Relaxed structures: R-3m KLuS2(10-14) on I-42d CdSnAs2(110)

3 cells of KLuS2(10-14) on 2 of CdSnAs2(110), with [20-2-1] along [1-10]; the film is strained by +1.7% and +1.2% in the plane and −0.3% along its normal. The learned potential PET-MAD placed the film on the substrate, for up to three pairs of terminations. DFT then relaxed up to 6 Å on each side of the interface, with the rest of the substrate held and the rest of the film rigid, and the same atoms of each slab alone.

The interface (44 As, 22 Cd, 21 K, 21 Lu, 42 S and 22 Sn atoms), relaxed in r2SCAN+rVV10:
172
Lattice="5.0674 7.0182 0 -9.7201 7.0182 0 0 0 56" pbc="T T F"
As -4.935 6.305 6.83
As 2.459 6.305 6.83
As -0.15 2.714 7.099
As -2.477 9.732 7.099
Cd -5.174 3.846 7.685
Cd 2.219 3.846 7.685
Sn -2.75 7.201 7.689
Sn 4.644 7.2 7.689
Cd -5.932 6.981 9.218
Cd 1.462 6.981 9.218
Sn -1.194 3.55 9.348
Sn -3.52 10.568 9.348
As -8.466 6.177 9.38
As -1.072 6.177 9.38
As -5.974 9.634 9.42
As 1.42 9.633 9.42
As 0.027 2.658 11.518
Sn 2.511 3.5 11.547
As -4.835 6.132 11.52
As 2.559 6.132 11.52
As -2.299 9.677 11.518
Sn 0.185 10.518 11.547
Cd -0.014 0.013 11.566
Cd -2.34 7.031 11.566
Cd -1.163 3.509 13.697
As -8.494 6.157 13.717
As -1.1 6.157 13.717
Sn -6.023 7.018 13.697
Sn 1.371 7.018 13.697
As -5.983 9.634 13.678
As 1.411 9.634 13.678
Cd -3.489 10.527 13.697
As -4.797 6.157 15.842
As 2.597 6.157 15.842
Sn 0 0 15.862
As 0.041 2.616 15.881
Cd -4.86 3.509 15.862
Cd 2.534 3.509 15.862
Sn -2.326 7.018 15.862
As -2.286 9.634 15.881
As -3.634 2.648 18.045
Sn -1.163 3.509 18.026
As -1.123 6.125 18.006
Cd -6.023 7.018 18.026
Cd 1.371 7.018 18.026
As -5.96 9.666 18.045
Sn -3.489 10.527 18.026
As -3.449 13.143 18.006
Cd 0 0 20.19
As 0.063 2.648 20.17
Sn -4.86 3.509 20.19
Sn 2.534 3.509 20.19
As -4.82 6.125 20.209
As 2.574 6.125 20.209
Cd -2.326 7.018 20.19
As -2.263 9.666 20.17
As -5.983 9.634 22.334
As 1.411 9.634 22.334
Cd -1.163 3.509 22.354
As -8.494 6.157 22.373
As -1.1 6.157 22.373
Sn -6.023 7.018 22.354
Sn 1.371 7.018 22.354
Cd -3.489 10.527 22.354
Cd 2.426 3.556 24.434
As -4.708 6.065 24.403
As -0.046 2.622 24.547
As 2.561 6.195 24.534
Sn -2.271 7.013 24.533
Sn 5.043 7.03 24.508
As -2.256 9.633 24.519
Cd 0.267 10.429 24.613
Cd -5.956 6.891 26.514
As -5.965 9.559 26.505
As -8.488 6.169 26.619
Sn -3.571 10.593 26.575
Sn -1.236 3.448 26.742
As -1.023 6.085 26.677
Cd 1.486 7.033 26.833
As 1.328 9.661 26.953
Sn 2.343 3.761 28.251
Cd -2.725 7.168 28.325
Sn -5.267 3.852 28.833
As -2.565 9.759 28.817
As 0.057 2.683 28.87
As -5.098 6.387 28.888
Cd -4.586 13.961 28.88
As 2.604 6.134 29.059
K -2.129 4.53 31.232
S -3.63 13.026 31.294
S -0.195 10.563 31.391
S 2.905 8.35 31.694
Lu -3.059 10.385 31.706
K 0.968 2.218 31.817
Lu 3.433 5.78 31.834
K -5.555 6.959 31.834
S -2.361 7.75 31.922
S -5.685 10.116 31.896
Lu 0.345 7.968 31.992
S 0.769 5.385 32.058
S -2.942 10.43 34.354
S 3.517 5.718 34.482
S 0.264 8.08 34.535
K -4.89 4.266 34.558
K -8.213 6.59 34.563
Lu -2.433 7.73 34.61
Lu -5.654 10.106 34.617
K -1.703 1.935 34.65
Lu 0.807 5.373 34.671
S 1.391 2.745 34.826
S -1.878 5.105 34.804
S -5.111 7.454 34.818
S 0.839 5.425 37.315
S -2.401 7.765 37.315
S -5.641 10.104 37.315
Lu 1.375 2.773 37.501
Lu -1.865 5.112 37.501
K 3.91 6.283 37.502
Lu -5.105 7.452 37.501
K 0.67 8.622 37.502
K -2.57 10.962 37.502
S -1.327 2.462 37.688
S -4.567 4.802 37.688
S -7.808 7.141 37.688
S 1.39 2.775 40.19
S -1.85 5.115 40.19
S -5.09 7.454 40.19
Lu -1.313 2.463 40.376
Lu -4.553 4.802 40.376
K 1.221 5.973 40.377
Lu -7.793 7.141 40.376
K -2.019 8.312 40.377
K -5.259 10.651 40.377
S 4.291 6.831 40.564
S 1.051 9.17 40.564
S -2.189 11.509 40.564
S -1.299 2.465 43.065
S -4.539 4.804 43.065
S -7.779 7.144 43.065
K 1.772 3.323 43.252
K -1.467 5.662 43.252
Lu 4.305 6.831 43.252
K -4.708 8.002 43.252
Lu 1.065 9.17 43.252
Lu -2.175 11.51 43.252
S 1.603 6.52 43.439
S -1.637 8.86 43.439
S -4.877 11.199 43.439
S 4.31 6.849 45.966
S 1.07 9.188 45.966
S -2.17 11.528 45.966
K -0.947 2.982 46.143
K -4.187 5.321 46.143
Lu 1.629 6.547 46.143
K -7.427 7.66 46.143
Lu -1.611 8.886 46.143
Lu -4.851 11.226 46.143
S 2.148 3.853 46.201
S -1.092 6.193 46.201
S -4.332 8.532 46.201
Lu 2.074 3.755 48.767
Lu -1.166 6.094 48.767
S 1.557 6.452 48.819
Lu -4.406 8.434 48.767
S -1.683 8.791 48.819
S -4.923 11.131 48.819
K -0.405 0.319 49.174
K -3.645 2.658 49.174
S -0.531 3.557 49.177
K -6.885 4.998 49.174
S -3.771 5.897 49.177
S -7.011 8.236 49.177

The strained slab of R-3m KLuS2(10-14) alone (21 K, 21 Lu and 42 S atoms), relaxed in r2SCAN+rVV10:
84
Lattice="5.0674 7.0182 0 -9.7201 7.0182 0 0 0 30.72" pbc="T T F"
K 1.018 2.261 6.543
K -2.222 4.6 6.543
K -5.462 6.94 6.543
S 2.956 8.359 6.561
S -0.284 10.698 6.561
S -3.524 13.038 6.561
S 0.882 5.486 6.919
S -2.358 7.825 6.919
S -5.598 10.165 6.919
Lu 3.59 5.824 6.975
Lu 0.35 8.163 6.975
Lu -2.89 10.503 6.975
S 3.523 5.731 9.527
S 0.283 8.07 9.527
S -2.957 10.41 9.527
K -1.68 1.938 9.597
K -4.92 4.278 9.597
Lu 0.81 5.387 9.604
K -8.16 6.617 9.597
Lu -2.43 7.726 9.604
Lu -5.67 10.066 9.604
S 1.377 2.76 9.774
S -1.863 5.1 9.774
S -5.103 7.439 9.774
S 0.837 5.415 12.298
S -2.403 7.755 12.298
S -5.643 10.094 12.298
Lu 1.374 2.763 12.485
Lu -1.866 5.103 12.485
K 3.908 6.273 12.486
Lu -5.106 7.442 12.485
K 0.668 8.613 12.486
K -2.572 10.952 12.486
S -1.329 2.452 12.672
S -4.569 4.792 12.672
S -7.809 7.131 12.672
S 1.388 2.766 15.174
S -1.852 5.105 15.174
S -5.092 7.444 15.174
Lu -1.315 2.453 15.36
Lu -4.555 4.792 15.36
K 1.22 5.963 15.361
Lu -7.795 7.132 15.36
K -2.021 8.302 15.361
K -5.26 10.642 15.361
S 4.29 6.821 15.547
S 1.05 9.16 15.547
S -2.19 11.5 15.547
S -1.3 2.455 18.049
S -4.54 4.795 18.049
S -7.78 7.134 18.049
K 1.771 3.313 18.236
K -1.469 5.652 18.236
Lu 4.304 6.821 18.235
K -4.709 7.992 18.236
Lu 1.064 9.161 18.235
Lu -2.176 11.5 18.235
S 1.601 6.511 18.422
S -1.639 8.85 18.422
S -4.879 11.189 18.422
S 4.308 6.839 20.95
S 1.068 9.178 20.95
S -2.172 11.518 20.95
K -0.948 2.972 21.127
K -4.188 5.311 21.127
Lu 1.627 6.537 21.126
K -7.428 7.651 21.127
Lu -1.613 8.877 21.126
Lu -4.853 11.216 21.126
S 2.146 3.844 21.185
S -1.094 6.183 21.185
S -4.334 8.522 21.185
Lu 2.073 3.745 23.751
Lu -1.167 6.084 23.751
S 1.556 6.442 23.803
Lu -4.407 8.424 23.751
S -1.684 8.782 23.803
S -4.924 11.121 23.803
K -0.406 0.309 24.158
K -3.646 2.649 24.158
S -0.533 3.548 24.16
K -6.886 4.988 24.158
S -3.773 5.887 24.16
S -7.013 8.226 24.16
